Relaxed structures: I41/a AgTcO4(001) on P21/c TaON(100)

1 cell of AgTcO4(001) on 1 of TaON(100), with [010] along [010]; the film is strained by −1.0% and −3.7% in the plane and +3.0% along its normal. The learned potential PET-MAD placed the film on the substrate, for up to three pairs of terminations. DFT then relaxed up to 6 Å on each side of the interface, with the rest of the substrate held and the rest of the film rigid, and the same atoms of each slab alone.

The interface (8 Ag, 16 N, 48 O, 16 Ta and 8 Tc atoms), relaxed in r2SCAN+rVV10:
96
Lattice="5.0313 0 0 0 5.1739 0 0 0 56" pbc="T T F"
O 1.169 0.209 6.653
O 1.349 2.797 6.652
Ta 2.158 1.401 7.795
Ta 0.357 3.987 7.798
N 3.767 0.172 8.386
N 3.779 2.757 8.388
N 1.295 0.059 9.14
N 1.22 2.645 9.141
Ta 4.754 1.399 9.755
Ta 2.793 3.986 9.753
O 3.395 2.288 10.881
O 4.152 4.875 10.88
O 0.858 1.373 11.533
O 1.659 3.96 11.532
Ta 2.291 2.242 12.637
Ta 0.225 4.829 12.637
N 3.742 0.995 13.368
N 3.805 3.582 13.368
N 1.29 0.886 13.928
N 1.226 3.473 13.928
Ta 4.807 2.226 14.659
Ta 2.74 4.813 14.659
O 4.168 0.496 15.783
O 3.379 3.083 15.783
O 0.864 2.208 16.401
O 1.652 4.795 16.401
Ta 0.225 0.478 17.525
Ta 2.291 3.065 17.525
N 3.742 1.818 18.256
N 3.805 4.405 18.256
N 1.29 1.709 18.816
N 1.226 4.296 18.816
Ta 2.74 0.463 19.547
Ta 4.807 3.049 19.547
O 4.171 1.324 20.667
O 3.381 3.91 20.668
O 1.645 0.439 21.291
O 0.876 3.025 21.297
Ta 0.252 1.309 22.417
Ta 2.274 3.894 22.418
N 3.798 0.069 23.087
N 3.751 2.65 23.097
N 1.218 5.132 23.729
N 1.304 2.545 23.751
Ta 2.824 1.306 24.421
Ta 4.745 3.899 24.401
O 3.445 4.84 25.497
O 4.105 2.239 25.552
O 1.606 1.29 26.276
O 0.676 3.976 26.343
Tc 0.791 2.47 27.241
Ag 3.28 4.966 27.647
O 4.561 1.76 28.185
O 1.952 2.979 28.405
O 2.008 0.479 29.455
O 4.587 4.226 29.469
Ag 3.31 2.349 30.374
Tc 0.785 4.945 30.443
O 0.056 1.035 31.37
O 1.525 3.718 31.406
O 2.593 1.033 32.44
O 4.026 3.718 32.434
Ag 0.792 2.373 33.372
Tc 3.308 4.96 33.395
O 4.541 0.505 34.36
O 2.077 4.238 34.361
O 2.075 1.655 35.368
O 4.542 3.096 35.364
Tc 3.31 2.376 36.331
Ag 0.794 4.962 36.355
O 4.028 1.135 37.293
O 2.592 3.617 37.29
O 1.51 1.131 38.327
O 0.077 3.62 38.333
Tc 0.792 2.373 39.288
Ag 3.307 4.96 39.265
O 4.592 1.651 40.254
O 2.026 3.092 40.253
O 2.026 0.509 41.257
O 4.591 4.242 41.261
Ag 3.31 2.375 42.248
Tc 0.794 4.963 42.224
O 0.076 1.03 43.183
O 1.512 3.722 43.186
O 2.551 1.002 44.286
O 4.066 3.745 44.283
Tc 3.308 4.959 45.245
Ag 0.789 2.371 45.272
O 4.523 0.567 46.189
O 2.089 4.183 46.189
O 2.125 1.543 47.345
O 4.487 3.203 47.34
Ag 0.791 4.957 48.225
Tc 3.308 2.373 48.303
O 4.159 1.229 49.253
O 2.459 3.52 49.253

The strained slab of I41/a AgTcO4(001) alone (8 Ag, 32 O and 8 Tc atoms), relaxed in r2SCAN+rVV10:
48
Lattice="5.0313 0 0 0 5.1739 0 0 0 36" pbc="T T F"
O 1.638 1.232 6.576
O 5.03 3.537 6.576
Tc 0.818 2.384 7.542
Ag 3.333 4.971 7.622
O 4.65 1.572 8.495
O 2.015 3.196 8.498
O 2.029 0.572 9.613
O 4.637 4.198 9.613
Ag 3.331 2.386 10.571
Tc 0.817 4.973 10.57
O 0.068 1.018 11.534
O 1.565 3.757 11.537
O 2.616 1.045 12.63
O 4.049 3.731 12.623
Ag 0.816 2.386 13.562
Tc 3.332 4.972 13.585
O 4.565 0.518 14.55
O 2.1 4.251 14.55
O 2.099 1.668 15.558
O 4.565 3.109 15.553
Tc 3.334 2.388 16.52
Ag 0.818 4.975 16.545
O 4.052 1.148 17.483
O 2.616 3.63 17.48
O 1.534 1.144 18.517
O 0.101 3.632 18.523
Tc 0.816 2.385 19.478
Ag 3.331 4.973 19.455
O 4.616 1.664 20.444
O 2.049 3.105 20.443
O 2.05 0.522 21.446
O 4.615 4.255 21.451
Ag 3.333 2.388 22.438
Tc 0.818 4.975 22.413
O 0.1 1.043 23.373
O 1.536 3.735 23.376
O 2.575 1.015 24.475
O 4.09 3.757 24.472
Tc 3.331 4.972 25.435
Ag 0.813 2.384 25.461
O 4.547 0.579 26.379
O 2.112 4.195 26.379
O 2.149 1.556 27.535
O 4.511 3.216 27.529
Ag 0.815 4.97 28.415
Tc 3.332 2.386 28.492
O 4.183 1.241 29.443
O 2.483 3.532 29.442
